Relaxed structures from a DFT study of interstitial H near the interface of Al2O3 on 4H-SiC(0001)

They can include metastable forms and reference structures, such as a clean host or a free molecule. Learned potentials proposed many of the starting structures, and made any amorphous part.

A periodic cell (Al50C75H5O81Si75, charge -1), relaxed in HSE06:
286
Lattice="11.0974 0 0 -0.4268 11.0892 0 0.2194 0.2714 24.2736" pbc="T T T"
C 8.166 0.786 0.124
C 10.315 3.074 0.22
C 7.305 3.735 0.212
C 4.273 4.431 0.175
C 6.473 6.647 0.221
C 0.421 8.205 0.201
C 5.571 9.618 0.182
C 0.043 0.083 0.289
C 5.164 1.511 0.317
C 3.416 7.515 0.282
C 8.66 8.903 0.259
C 2.578 10.475 0.27
C 2.208 2.331 0.362
C 1.278 5.229 0.36
C 9.449 5.972 0.425
Si 6.473 0.256 0.802
Si 8.597 2.511 0.789
Si 5.598 3.264 0.842
Si 4.727 6.186 0.763
Si 6.879 8.393 0.791
Si 0.451 1.834 0.875
Si 7.72 5.441 0.897
Si 1.688 7.011 0.86
Si 3.908 9.207 0.905
Si 0.864 9.893 0.878
Si 8.988 10.672 0.858
Si 3.479 1.067 0.981
Si 2.627 4.05 0.992
Si 10.695 4.734 1.047
Si 9.902 7.694 0.984
C 6.461 0.294 2.721
C 8.593 2.518 2.721
C 5.596 3.268 2.747
C 4.727 6.223 2.702
C 6.896 8.435 2.711
C 3.465 1.058 2.825
C 0.485 1.802 2.771
C 2.61 4.024 2.84
C 7.724 5.468 2.783
C 1.741 6.965 2.768
C 9.874 7.703 2.839
C 3.882 9.206 2.778
C 0.907 9.923 2.771
C 9.014 10.665 2.754
C 10.711 4.739 2.879
Si 1.749 0.557 3.411
Si 9.863 1.301 3.387
Si 6.885 2.027 3.359
Si 3.906 2.79 3.429
Si 8.989 4.233 3.425
Si 6.01 4.996 3.381
Si 3.038 5.759 3.408
Si 8.152 7.202 3.399
Si 5.177 7.947 3.353
Si 2.179 8.69 3.405
Si 10.293 9.439 3.41
Si 7.308 10.16 3.371
Si 4.336 10.911 3.409
Si 0.904 3.51 3.453
Si 0.053 6.476 3.454
C 1.756 0.559 5.298
C 9.868 1.305 5.286
C 6.879 2.034 5.266
C 3.899 2.783 5.31
C 0.909 3.513 5.327
C 9.004 4.248 5.31
C 6.016 5.001 5.279
C 3.04 5.746 5.3
C 0.054 6.474 5.328
C 8.153 7.213 5.289
C 5.172 7.952 5.261
C 2.184 8.689 5.296
C 10.296 9.441 5.295
C 7.306 10.165 5.269
C 4.322 10.912 5.293
Si 6.456 0.309 5.904
Si 3.466 1.054 5.919
Si 0.479 1.788 5.93
Si 8.578 2.526 5.918
Si 5.611 3.276 5.912
Si 2.618 4.017 5.933
Si 10.718 4.746 5.938
Si 7.725 5.49 5.915
Si 4.747 6.235 5.916
Si 1.761 6.968 5.938
Si 9.863 7.714 5.917
Si 6.875 8.446 5.907
Si 3.895 9.184 5.914
Si 0.907 9.922 5.923
Si 9.01 10.668 5.907
C 6.447 0.309 7.784
C 3.466 1.059 7.799
C 0.486 1.789 7.811
C 8.576 2.53 7.802
C 5.615 3.283 7.798
C 2.62 4.016 7.816
C 10.722 4.747 7.817
C 7.738 5.498 7.794
C 4.749 6.236 7.802
C 1.762 6.961 7.818
C 9.866 7.718 7.788
C 6.872 8.449 7.79
C 3.891 9.189 7.804
C 0.912 9.917 7.802
C 9.01 10.67 7.787
Si 8.143 0.799 8.422
Si 5.18 1.554 8.415
Si 2.198 2.292 8.447
Si 10.287 3.014 8.427
Si 7.319 3.789 8.449
Si 4.331 4.51 8.435
Si 9.443 6 8.432
Si 6.461 6.724 8.44
Si 3.468 7.465 8.446
Si 0.474 8.191 8.437
Si 8.579 8.943 8.424
Si 5.599 9.676 8.446
Si 2.613 10.428 8.444
Si 10.725 11.145 8.423
Si 1.335 5.237 8.459
C 8.122 0.79 10.305
C 5.182 1.571 10.281
C 10.277 3.001 10.302
C 4.335 4.507 10.328
C 9.461 6.018 10.297
C 6.467 6.722 10.316
C 3.459 7.465 10.336
C 0.481 8.181 10.32
C 8.574 8.95 10.296
C 5.59 9.673 10.345
C 2.612 10.446 10.341
C 10.729 11.133 10.3
C 2.205 2.304 10.357
C 7.334 3.811 10.362
C 1.334 5.223 10.364
Si 0.479 1.776 10.89
Si 8.563 2.504 10.882
Si 5.631 3.284 10.911
Si 10.688 4.743 10.928
Si 4.768 6.243 10.931
Si 9.858 7.74 10.949
Si 3.882 9.19 10.944
Si 0.908 9.896 10.934
Si 8.999 10.667 10.888
Si 6.409 0.314 10.961
Si 3.497 1.087 10.96
Si 2.637 4.028 10.963
Si 7.788 5.567 11.016
Si 1.752 6.949 10.957
Si 6.876 8.438 10.983
H 0.499 1.727 12.363
H 4.748 6.223 12.419
O 8.456 2.379 12.531
O 10.566 4.682 12.508
O 9.065 10.737 12.519
O 6.189 0.379 12.587
O 3.651 1.184 12.626
O 5.634 3.221 12.578
O 2.817 4.06 12.648
O 7.982 5.764 12.628
O 1.817 6.93 12.605
O 9.744 7.918 12.595
O 6.909 8.307 12.577
O 3.775 9.294 12.584
O 0.878 9.697 12.567
Al 8.097 7.426 13.548
Al 4.246 10.858 13.454
Al 4.081 2.993 13.586
Al 9.55 1.06 13.726
Al 6.928 2.358 13.732
Al 9.408 4.104 13.681
Al 1.964 8.508 13.667
Al 10.136 9.456 13.674
Al 2.58 5.424 14.002
O 10.351 2.615 14.114
O 10.459 11.135 14.384
O 7.785 3.784 14.483
O 7.956 1.028 14.602
O 5.17 1.991 14.627
O 8.676 8.904 14.597
O 2.681 10.162 14.558
O 2.815 7.106 14.716
O 3.992 4.461 14.777
O 0.444 8.828 14.758
O 2.016 1.685 14.887
Al 1.063 11.068 14.882
O 1.271 4.554 14.972
Al 0.707 2.81 15.069
O 9.787 5.184 15.077
O 5.125 10.484 15.08
O 7.666 6.783 15.232
Al 7.943 5.071 15.74
Al 6.656 11.157 15.752
Al 0.142 5.489 16.011
Al 3.769 9.692 16.023
Al 8.153 8.371 16.211
Al 4.744 1.483 16.251
Al 4.61 4.631 16.488
Al 2.775 7.22 16.476
O 10.951 2.413 16.637
O 0.898 6.943 16.592
Al 0.342 8.668 16.585
O 0.553 10.74 16.633
O 6.442 4.185 16.655
O 4.434 8.153 16.736
O 2.231 8.949 16.815
O 6.393 1.315 16.902
O 7.349 9.994 16.867
H 5.345 6.088 16.989
O 3.428 11.209 16.971
O 9.698 8.519 17.139
O 4.143 2.895 17.179
O 8.923 5.053 17.338
O 3.105 5.597 17.262
Al 0.243 1.002 17.615
Al 6.895 2.846 17.704
O 0.342 4.712 17.671
O 7.332 7.466 17.703
Al 10.043 3.569 17.772
Al 1.909 10.484 17.844
Al 5.568 7.531 17.966
O 8.569 2.572 18.118
O 1.872 1.146 18.396
Al 1.863 5.177 18.443
Al 8.64 6.465 18.36
Al 3.324 2.156 18.563
O 0.561 9.089 18.642
O 9.707 11.191 18.574
Al 7.049 10.215 18.653
Al 9.88 9.105 18.945
O 5.505 9.38 18.851
O 10.676 2.556 19.218
O 2.4 3.571 19.231
O 2.697 9.985 19.318
Al 9.151 1.389 19.401
O 6.198 3.422 19.356
O 9.802 7.255 19.415
O 7.352 0.758 19.535
O 4.607 1.16 19.474
O 5.351 6.396 19.529
O 8.19 9.325 19.618
Al 4.321 10.411 19.642
O 1.666 6.444 19.707
O 8.133 5.505 19.773
Al 1.762 8.438 19.834
Al 6.479 5.082 19.947
Al 1.04 2.818 20.111
Al 5.938 2.002 20.432
O 3.346 8.118 20.63
Al 9.423 6.302 20.915
Al 4.424 6.882 21.01
O 10.198 9.683 21.003
O 1.523 1.356 21.066
O 9.611 1.135 21.204
O 0.677 4.165 21.19
Al 1.497 5.812 21.428
Al 8.5 9.181 21.404
O 4.503 10.31 21.425
Al 11.158 0.25 21.497
O 1.359 9.123 21.525
O 4.431 2.548 21.604
O 3.417 5.475 21.613
O 11.009 6.847 21.742
O 8.266 7.394 21.714
O 7.209 2.315 21.791
O 6.45 5.118 21.79
O 5.704 7.854 21.861
O 9.245 4.689 22.018
Al 3.021 9.328 22.038
O 7.251 10.344 21.981
Al 3.005 1.439 22.12
Al 8.254 0.922 22.381
Al 7.661 3.939 22.515
Al -0.03 8.546 22.509
Al 5.731 9.574 22.485
Al 3.951 4.065 22.606
Al 6.87 6.767 22.56
Al 10.836 4.209 22.728
O 2.768 10.967 23.049
O 9.335 9.133 23.14
O 0.364 0.335 23.153
O 2.622 2.811 23.184
O 1.218 5.259 23.224
O 3.526 8.086 23.157
H 5.359 1.78 23.497
H 9.725 6.292 23.611

A periodic cell (Al100C150H9O162Si150, charge +1), relaxed in HSE06:
571
Lattice="10.6706 11.0892 0 -11.5242 11.0892 0 0.2194 0.2714 24.2736" pbc="T T T"
C -3.358 11.878 0.128
C 7.74 11.878 0.127
C -0.782 3.074 0.227
C -3.794 3.739 0.22
C -4.623 6.648 0.233
C 0.426 8.2 0.21
C -5.522 9.619 0.188
C 5.577 9.619 0.186
C -1.209 14.165 0.229
C -4.22 14.827 0.219
C -7.252 15.519 0.183
C 3.844 15.52 0.185
C -5.048 17.736 0.229
C 0.001 19.29 0.212
C 0.047 0.082 0.291
C -7.678 7.509 0.284
C 3.42 7.508 0.28
C -2.429 8.905 0.256
C -8.519 10.471 0.279
C 2.578 10.472 0.276
C -0.38 11.173 0.292
C -6.36 12.599 0.324
C 4.736 12.6 0.323
C -2.855 19.993 0.254
C 2.206 2.328 0.374
C 1.281 5.227 0.368
C -1.648 5.97 0.432
C 1.777 13.419 0.376
C 0.854 16.318 0.373
C -2.073 17.06 0.433
Si -2.501 2.513 0.796
Si -6.369 6.184 0.775
Si 4.73 6.182 0.771
Si -4.213 8.393 0.798
Si 6.885 8.393 0.794
Si -5.05 11.346 0.811
Si 6.048 11.347 0.808
Si -2.928 13.602 0.798
Si 0.45 1.832 0.885
Si -3.376 5.441 0.909
Si 1.693 7.006 0.867
Si -7.186 9.202 0.91
Si 3.911 9.202 0.905
Si -10.232 9.891 0.888
Si 0.864 9.892 0.886
Si -2.107 10.673 0.86
Si 8.991 10.673 0.857
Si 0.022 12.922 0.888
Si -5.926 14.351 0.85
Si 5.17 14.352 0.851
Si -3.802 16.529 0.908
Si 1.267 18.097 0.873
Si 2.626 4.046 1.004
Si -1.194 7.692 0.991
Si -8.044 12.153 0.99
Si 3.053 12.154 0.989
Si 2.198 15.137 1.007
Si -1.619 18.781 0.991
Si -0.401 4.732 1.057
Si -0.827 15.822 1.061
C -2.506 2.515 2.727
C -6.37 6.219 2.712
C 4.728 6.218 2.708
C -4.199 8.432 2.718
C 6.899 8.432 2.714
C -5.063 11.379 2.731
C 6.034 11.38 2.727
C -2.932 13.604 2.73
C 0.484 1.797 2.78
C -3.374 5.465 2.794
C 1.741 6.96 2.774
C -1.225 7.7 2.846
C -7.215 9.199 2.784
C 3.881 9.199 2.779
C -10.19 9.918 2.78
C 0.906 9.919 2.778
C -2.083 10.661 2.759
C 9.015 10.661 2.756
C -8.059 12.141 2.834
C 3.037 12.142 2.832
C 0.056 12.887 2.783
C -5.929 14.352 2.755
C 5.167 14.353 2.756
C -3.799 16.553 2.793
C 1.316 18.05 2.78
C -1.65 18.789 2.846
C 2.61 4.018 2.85
C -0.387 4.734 2.887
C 2.182 15.109 2.853
C -0.814 15.824 2.891
Si -1.235 1.297 3.392
Si -2.109 4.228 3.433
Si -5.088 4.991 3.391
Si 3.038 5.753 3.413
Si -2.946 7.198 3.409
Si -5.919 7.942 3.362
Si 5.178 7.941 3.353
Si -8.917 8.685 3.415
Si 2.177 8.684 3.407
Si -0.806 9.435 3.418
Si -3.789 10.155 3.38
Si 7.309 10.156 3.373
Si -6.76 10.904 3.417
Si 4.336 10.905 3.411
Si -9.776 11.641 3.419
Si 1.321 11.641 3.419
Si -1.663 12.385 3.396
Si -4.639 13.11 3.368
Si 6.458 13.112 3.364
Si -7.618 13.872 3.436
Si 3.478 13.873 3.437
Si -2.535 15.316 3.435
Si -5.514 16.078 3.388
Si 2.613 16.843 3.42
Si -3.371 18.286 3.404
Si -1.231 20.524 3.416
Si 0.903 3.504 3.461
Si 0.052 6.472 3.46
Si 0.476 14.593 3.465
Si -0.372 17.561 3.463
C -1.232 1.298 5.293
C 0.907 3.504 5.336
C -2.096 4.241 5.319
C 3.038 5.737 5.306
C 0.051 6.466 5.335
C -2.946 7.206 5.301
C -5.926 7.944 5.274
C 5.171 7.944 5.265
C -8.913 8.682 5.309
C 2.18 8.681 5.3
C -0.805 9.434 5.306
C -3.793 10.157 5.281
C 7.305 10.159 5.274
C -6.775 10.902 5.304
C 4.321 10.902 5.297
C -9.77 11.64 5.309
C 1.327 11.639 5.308
C -1.66 12.386 5.298
C -4.647 13.114 5.277
C 6.45 13.117 5.273
C -7.626 13.862 5.319
C 3.469 13.863 5.321
C 0.48 14.593 5.34
C -2.523 15.329 5.322
C -5.509 16.081 5.287
C 5.587 16.082 5.29
C 2.613 16.827 5.314
C -0.373 17.556 5.339
C -3.37 18.294 5.297
C -1.23 20.524 5.305
Si 0.475 1.779 5.935
Si 2.616 4.008 5.935
Si -0.383 4.737 5.942
Si -3.375 5.482 5.923
Si 4.744 6.226 5.915
Si 1.757 6.96 5.939
Si -1.237 7.706 5.925
Si -4.225 8.437 5.919
Si 6.874 8.438 5.901
Si -7.202 9.174 5.924
Si 3.89 9.174 5.908
Si 0.903 9.913 5.928
Si -2.091 10.66 5.918
Si 9.008 10.662 5.909
Si -5.069 11.389 5.914
Si 6.028 11.393 5.902
Si -8.059 12.133 5.925
Si 3.037 12.134 5.923
Si 0.048 12.867 5.938
Si -2.95 13.606 5.927
Si 8.148 13.608 5.923
Si -5.915 14.355 5.918
Si 5.181 14.357 5.919
Si 2.189 15.098 5.941
Si -0.809 15.827 5.945
Si -3.802 16.57 5.919
Si 4.32 17.316 5.927
Si 1.334 18.049 5.948
Si -1.661 18.795 5.921
Si 0.479 21.003 5.93
C 0.48 1.778 7.82
C 2.616 4.004 7.821
C -0.382 4.736 7.825
C -3.364 5.488 7.806
C 4.744 6.226 7.807
C 1.755 6.95 7.822
C -1.236 7.708 7.803
C -4.229 8.438 7.809
C 6.871 8.441 7.791
C -7.208 9.176 7.821
C 3.881 9.175 7.803
C 0.907 9.904 7.813
C -2.092 10.661 7.805
C 9.007 10.664 7.797
C -5.078 11.387 7.801
C 6.017 11.39 7.789
C -8.06 12.135 7.81
C 3.037 12.135 7.809
C 0.054 12.865 7.822
C -2.953 13.61 7.818
C 8.143 13.609 7.813
C -5.911 14.36 7.808
C 5.184 14.36 7.809
C 2.188 15.094 7.83
C -0.809 15.826 7.829
C -3.793 16.579 7.806
C 4.321 17.315 7.819
C 1.332 18.039 7.834
C -1.659 18.797 7.8
C 0.482 20.995 7.816
Si -0.817 3.004 8.434
Si -1.66 5.988 8.44
Si 3.457 7.451 8.44
Si 0.47 8.178 8.445
Si -2.523 8.933 8.437
Si 8.582 8.938 8.411
Si 5.586 9.668 8.417
Si 2.606 10.415 8.444
Si -0.376 11.132 8.433
Si -3.384 11.88 8.44
Si 7.711 11.882 8.427
Si -6.347 12.63 8.422
Si 4.748 12.633 8.419
Si -9.332 13.367 8.445
Si 1.765 13.367 8.448
Si -1.241 14.091 8.435
Si -7.198 15.585 8.434
Si 3.9 15.587 8.443
Si -2.087 17.078 8.436
Si -5.073 17.805 8.427
Si 0.049 19.269 8.447
Si -0.8 22.225 8.428
Si 1.328 5.224 8.454
Si -4.638 6.711 8.457
Si -5.501 9.665 8.462
Si -8.487 10.415 8.451
Si -4.212 14.868 8.456
Si 6.885 14.869 8.454
Si 0.9 16.314 8.467
Si 3.038 18.542 8.458
C -0.832 2.988 10.316
C -1.642 6.003 10.312
C -4.632 6.705 10.344
C 6.451 6.725 10.325
C 3.445 7.444 10.336
C 0.479 8.163 10.339
C -2.527 8.94 10.314
C 8.574 8.945 10.301
C 5.57 9.655 10.319
C -0.369 11.116 10.317
C -3.405 11.877 10.337
C 7.684 11.872 10.325
C -6.348 12.646 10.294
C 4.75 12.641 10.297
C -1.252 14.076 10.314
C -7.194 15.583 10.331
C 3.902 15.578 10.34
C -2.076 17.098 10.31
C 0.052 19.256 10.343
C -0.799 22.21 10.314
C 1.327 5.205 10.359
C -5.512 9.661 10.372
C -8.491 10.428 10.358
C 2.607 10.426 10.353
C -9.327 13.373 10.356
C 1.774 13.37 10.36
C -4.2 14.9 10.381
C 6.896 14.89 10.372
C 0.891 16.294 10.382
C 3.027 18.536 10.357
Si 0.472 1.768 10.896
Si 2.625 4.007 10.944
Si -0.409 4.729 10.934
Si 4.745 6.226 10.929
Si 6.867 8.445 10.851
Si 3.862 9.161 10.938
Si 0.904 9.877 10.949
Si -2.099 10.655 10.903
Si 8.999 10.673 10.892
Si 5.968 11.376 10.949
Si 0.049 12.849 10.896
Si -2.963 13.596 10.901
Si 8.123 13.594 10.897
Si -5.902 14.359 10.92
Si 5.2 14.357 10.921
Si -0.856 15.812 10.943
Si 4.336 17.312 10.946
Si -1.664 18.811 10.945
Si 0.477 20.975 10.948
Si -3.308 5.545 11.034
Si 1.745 6.919 10.96
Si -1.243 7.724 10.954
Si -4.222 8.423 10.998
Si -7.221 9.172 10.96
Si -5.119 11.392 10.978
Si -8.036 12.159 10.955
Si 3.063 12.155 10.955
Si 2.2 15.093 10.952
Si -3.754 16.657 11.012
Si 1.324 18.013 10.971
H 0.488 1.715 12.372
H 4.742 6.219 12.42
H 0.077 12.805 12.37
H 4.305 17.284 12.438
O -0.505 4.672 12.517
O -2.017 10.721 12.537
O 9.041 10.731 12.532
O -1.046 15.753 12.521
O 2.79 4.023 12.625
O 1.839 6.869 12.623
O -1.346 7.893 12.608
O -4.181 8.283 12.595
O 6.901 8.411 12.582
O 3.769 9.231 12.591
O -7.342 9.276 12.61
O 0.895 9.665 12.593
O 5.755 11.28 12.578
O -5.335 11.471 12.615
O 3.229 12.241 12.634
O -7.889 12.253 12.631
O -3.062 13.518 12.566
O 8 13.515 12.559
O -5.906 14.282 12.591
O 5.204 14.267 12.596
O 2.365 15.105 12.635
O -3.647 16.952 12.62
O 1.399 17.973 12.634
O -1.795 19 12.604
O 0.44 20.774 12.592
O -3.08 5.701 12.665
H 6.801 9.304 12.951
Al -6.851 10.848 13.477
Al 4.221 10.807 13.466
Al -2.979 7.431 13.557
Al -7.494 13.998 13.551
Al 3.612 13.996 13.557
Al -3.333 18.473 13.578
Al -1.721 4.151 13.665
Al 2.006 8.464 13.673
Al -0.916 9.412 13.686
Al 9.124 12.164 13.734
Al -4.617 13.41 13.726
Al -2.121 15.075 13.714
Al 1.575 19.585 13.677
Al -1.358 20.549 13.677
Al -1.946 12.086 13.757
Al 6.502 13.509 13.786
Al 2.553 5.409 13.935
Al 2.141 16.507 13.941
O -0.782 2.641 14.134
O -1.147 13.641 14.148
O -0.601 11.087 14.406
O 10.461 11.134 14.393
O -3.336 3.804 14.596
O -2.384 8.899 14.616
O -8.394 10.143 14.594
O 2.731 10.123 14.582
O -3.553 12.101 14.604
O 7.515 12.128 14.595
O -6.387 13.027 14.628
O 4.734 13.045 14.637
O -3.771 14.848 14.555
O -2.874 20.007 14.581
O 3.939 4.386 14.729
O 2.88 7.07 14.722
O 3.52 15.48 14.735
O 2.446 18.172 14.726
O 0.49 8.759 14.78
O 0.026 19.872 14.77
Al 1.101 11.021 14.881
Al -10.021 11.056 14.878
O 1.628 12.734 14.899
O -9.514 12.765 14.876
O 1.266 4.548 14.96
O 0.852 15.62 14.958
Al 0.696 2.802 15.059
O -1.317 5.256 15.057
O 5.17 10.435 15.111
O -5.954 10.469 15.135
Al 0.316 13.863 15.085
O -1.74 16.249 15.064
O -3.471 6.828 15.239
O -3.847 17.893 15.236
Al -3.128 5.161 15.739
Al -3.561 16.196 15.726
Al -4.414 11.176 15.781
Al 6.669 11.205 15.789
Al 0.153 5.492 15.991
Al -0.273 16.557 15.987
Al -7.286 9.618 16.061
Al 3.836 9.611 16.059
Al -2.94 8.385 16.223
Al -6.779 12.462 16.244
Al 4.3 12.493 16.25
Al -3.375 19.484 16.227
Al -7.074 15.474 16.416
Al 4.017 15.491 16.428
Al 2.849 7.159 16.482
Al 2.405 18.255 16.485
O -0.147 2.394 16.636
O 0.99 6.889 16.633
Al 0.382 8.615 16.615
O -10.523 10.686 16.62
O 0.59 10.668 16.626
O 0.536 17.98 16.606
Al -0.055 19.713 16.602
O -0.546 13.475 16.651
O -5.277 15.451 16.741
O -6.58 8.012 16.829
O 4.54 8.002 16.816
O -8.802 8.886 16.835
O 2.323 8.883 16.84
O 5.802 15.468 16.766
O -3.729 10.011 16.896
O 7.364 10.027 16.89
O -5.12 12.467 16.889
O 5.963 12.486 16.894
O -7.632 11.122 17.018
O 3.483 11.122 17.003
O -7.465 13.859 17.137
O 3.613 13.876 17.147
O -1.821 19.567 17.137
O -1.387 8.452 17.157
O -2.201 5.076 17.324
O 3.263 5.53 17.263
O -2.631 16.154 17.322
O 2.82 16.628 17.267
Al 0.232 0.957 17.579
O 0.354 4.703 17.64
Al -0.18 12.027 17.58
O -0.07 15.79 17.643
O -3.808 7.448 17.713
Al -4.669 14.025 17.702
Al 6.423 14.045 17.711
O -4.233 18.541 17.7
Al -1.055 3.572 17.759
Al 1.937 10.44 17.85
Al -1.477 14.655 17.763
Al -9.181 10.444 17.852
O -2.985 13.712 18.085
O 8.105 13.726 18.1
Al -5.472 7.784 18.204
Al 5.63 7.783 18.207
Al 1.888 5.168 18.417
Al -2.456 6.488 18.368
O -9.675 12.185 18.382
O 1.434 12.179 18.379
Al 1.458 16.255 18.428
Al -2.889 17.565 18.361
O -1.43 11.221 18.549
O 9.653 11.223 18.543
O 0.588 9.057 18.622
Al -8.242 13.199 18.579
Al 2.852 13.206 18.596
O 0.152 20.156 18.621
Al -3.97 10.309 18.684
Al 7.128 10.316 18.683
O -5.55 9.482 18.89
O 5.549 9.485 18.885
Al -1.192 9.071 18.986
Al -1.627 20.169 18.979
O -0.452 2.603 19.228
O 2.38 3.552 19.204
O -0.888 13.703 19.243
O 1.947 14.643 19.218
O -8.394 9.982 19.335
O 2.71 9.987 19.34
O -1.277 7.242 19.43
Al -2.372 12.542 19.403
Al 8.723 12.548 19.405
O -5.359 14.55 19.359
O 5.732 14.556 19.37
O -1.71 18.333 19.413
O -5.742 6.464 19.518
O 5.364 6.462 19.516
O -4.147 11.9 19.542
O 6.947 11.902 19.546
O -6.921 12.273 19.482
O 4.177 12.277 19.484
O -2.902 9.305 19.616
O 8.188 9.302 19.612
O 1.702 6.43 19.686
Al -6.789 10.463 19.678
Al 4.314 10.465 19.682
O 1.267 17.523 19.686
O -2.968 5.519 19.769
Al 1.787 8.419 19.841
O -3.394 16.605 19.766
Al 1.351 19.514 19.843
Al -4.624 5.125 19.954
Al -5.049 16.206 19.952
Al 1.016 2.836 20.121
Al 0.58 13.931 20.134
Al -5.612 13.144 20.462
Al 5.483 13.148 20.468
O -7.73 8.124 20.626
O 3.381 8.126 20.617
Al -1.669 6.294 20.933
Al -2.095 17.386 20.924
O -0.888 9.697 20.967
O -1.322 20.791 20.959
Al -6.674 6.891 21.067
Al 4.428 6.889 21.066
O -10.006 12.457 21.054
O 1.089 12.459 21.054
O 0.677 4.178 21.196
O -1.911 12.243 21.206
O 9.189 12.249 21.205
O 0.247 15.275 21.204
Al 1.505 5.809 21.431
Al -2.582 9.19 21.417
Al 8.514 9.19 21.414
O -6.593 10.321 21.442
O 4.51 10.323 21.444
Al 1.077 16.905 21.435
O 1.371 9.09 21.524
Al -0.374 11.351 21.504
Al 10.726 11.352 21.501
O 0.937 20.192 21.526
O 3.424 5.469 21.61
O -7.106 13.643 21.611
O 3.987 13.645 21.614
O 2.993 16.561 21.612
O -0.073 6.844 21.737
O -2.819 7.402 21.72
O -0.502 17.939 21.732
O -3.244 18.491 21.713
O -4.652 5.149 21.788
O -4.321 13.429 21.791
O 6.775 13.43 21.794
O -5.078 16.235 21.785
O -5.373 7.875 21.861
O 5.729 7.874 21.86
O -1.852 4.697 22.019
O -3.837 10.359 21.972
O 7.264 10.36 21.971
O -2.281 15.791 22.02
Al -8.075 9.329 22.055
Al 3.027 9.328 22.05
Al -8.54 12.53 22.14
Al 2.552 12.532 22.143
Al -3.271 12.03 22.386
Al 7.829 12.032 22.385
Al -3.441 3.96 22.527
Al -0.009 8.527 22.53
Al -5.352 9.593 22.497
Al 5.75 9.592 22.496
Al -3.867 15.047 22.526
Al -0.437 19.62 22.534
Al -4.214 6.787 22.578
Al -7.583 15.153 22.627
Al 3.511 15.156 22.629
Al -4.637 17.873 22.575
Al -0.26 4.215 22.742
Al -0.69 15.314 22.748
O 2.759 10.962 23.049
O -7.569 8.057 23.147
O 3.533 8.055 23.142
O -1.741 9.149 23.132
O -8.338 10.962 23.053
O -2.167 20.233 23.13
O 2.612 2.814 23.194
O 1.225 5.259 23.229
O -11.141 11.431 23.152
O -0.04 11.442 23.154
O 2.18 13.907 23.195
O 0.795 16.358 23.234
H -6.166 12.865 23.504
H 4.93 12.868 23.503
H -1.377 6.288 23.618
H -1.802 17.379 23.619
